Relaxed surfaces of In2Cd29S8Se24 (P-42m)

Miller indices refer to the conventional cell with roughly a = 12.0 Å, c = 12.0 Å. A slab's termination, or an adsorbate's site, needn't be the most stable one. Unless it was free, the lattice is the bulk crystal's, which may come from another functional.

A (101) slab (58 Cd, 4 In, 16 S and 48 Se atoms), relaxed in r2SCAN+rVV10 with the first 62 atoms held:
126
Lattice="12.0539 0 0 0 17.035 0 0 0 29.4877" pbc="T T F"
Cd 0.096 8.529 11.43
Se 4.514 14.914 11.45
Se 4.518 2.088 11.457
Se 10.554 2.114 11.485
In 0 4.241 11.477
Cd 6.027 4.241 11.477
Se 4.518 6.394 11.498
Se 10.554 6.368 11.47
Se 4.514 10.603 11.505
Se 10.532 10.597 11.467
Cd 0 12.759 11.477
Cd 6.027 12.759 11.477
Se 10.532 14.92 11.488
Cd 0.096 16.988 11.525
Cd 6.113 8.505 11.669
Cd 2.96 14.962 13.548
Cd 2.976 2.001 13.553
Se 1.5 4.23 13.605
Se 7.536 4.259 13.63
Cd 8.909 6.527 13.645
Se 1.545 8.503 13.603
Cd 8.923 10.453 13.599
Se 7.54 12.728 13.633
Se 1.522 12.766 13.639
Se 7.538 17.014 13.617
Cd 9.078 2.163 13.714
S 7.433 8.49 13.743
Cd 9.094 14.826 13.684
S 1.469 17.015 13.661
Cd 3.145 6.405 13.766
Cd 3.13 10.634 13.78
Se 4.516 2.096 15.736
S 10.585 2.051 15.735
Cd 5.941 4.427 15.742
Se 10.509 6.361 15.742
S 4.621 6.5 15.73
Cd 0 8.494 15.736
S 4.621 10.487 15.743
Se 10.509 10.627 15.731
Cd 5.941 12.561 15.73
Cd 11.958 12.8 15.707
Se 4.516 14.892 15.736
S 10.585 14.936 15.737
Cd 0 17.011 15.736
In 6.027 17.011 15.736
Cd 11.958 4.188 15.765
Cd 3.13 6.354 17.692
S 7.433 8.498 17.73
Cd 3.145 10.582 17.706
Cd 9.094 2.162 17.788
Se 1.522 4.221 17.834
Se 7.54 4.26 17.84
Cd 8.909 10.461 17.828
Se 7.536 12.729 17.842
Cd 9.078 14.825 17.758
S 1.469 17.007 17.811
Cd 2.96 2.025 17.924
Cd 8.923 6.535 17.874
Se 1.545 8.485 17.869
Se 1.5 12.757 17.868
Cd 2.976 14.986 17.92
Se 7.538 17.008 17.856
S 4.093 2.449 6.869
Se 10.457 2.115 6.966
S 4.444 14.892 6.957
Se 10.416 14.885 6.989
Se 4.451 6.448 7.102
S 10.585 6.42 7.113
Se 4.47 10.619 7.087
S 10.557 10.608 7.102
Cd 5.593 4.082 7.691
Cd 11.657 4.254 7.659
Cd 11.7 8.532 7.745
Cd 11.66 12.762 7.693
Cd 5.621 12.966 7.655
Cd 11.715 17 7.668
In 5.644 8.532 7.828
Cd 3.245 14.936 9.033
Cd 9.004 1.939 9.144
Cd 3.291 1.955 9.066
Cd 9.142 6.295 9.136
S 7.488 0.002 9.244
Cd 9.171 10.728 9.173
Cd 9 15.07 9.207
Se 7.583 4.205 9.34
Cd 2.996 6.411 9.324
Cd 2.999 10.616 9.315
Se 1.547 4.186 9.42
S 1.551 8.504 9.359
Se 7.639 8.507 9.419
Se 1.571 12.802 9.379
Se 7.59 12.796 9.357
Se 1.589 16.998 9.397
Cd 6.115 17.003 11.269
Se 10.623 2.091 19.936
Se 4.568 6.386 19.947
Cd 6.253 8.474 19.913
Se 4.6 10.606 19.943
Se 10.627 14.88 19.941
Cd 0.185 0.01 20.013
Se 4.538 2.107 20.031
Se 10.559 6.379 19.984
Se 10.573 10.59 19.976
In 0.019 12.702 20.007
Se 4.562 14.874 20.02
Cd 0.101 4.276 20.079
Cd 6.125 4.267 20.09
Cd 0.148 8.435 20.106
Cd 6.148 12.723 20.101
Cd 6.082 17.025 20.16
Cd 8.671 2.109 21.63
Cd 2.638 6.403 21.64
Cd 2.651 10.474 21.58
Cd 2.589 2.16 21.734
Cd 8.64 6.349 21.71
Cd 8.625 10.614 21.721
Cd 2.595 14.895 21.681
Cd 8.649 14.891 21.657
Se 1.331 12.677 22.232
S 7.54 17.013 22.189
S 1.424 8.476 22.276
Se 7.354 8.488 22.339
Se 7.401 4.191 22.399
Se 1.346 4.296 22.402
Se 7.423 12.785 22.413
Se 1.334 17.013 22.37
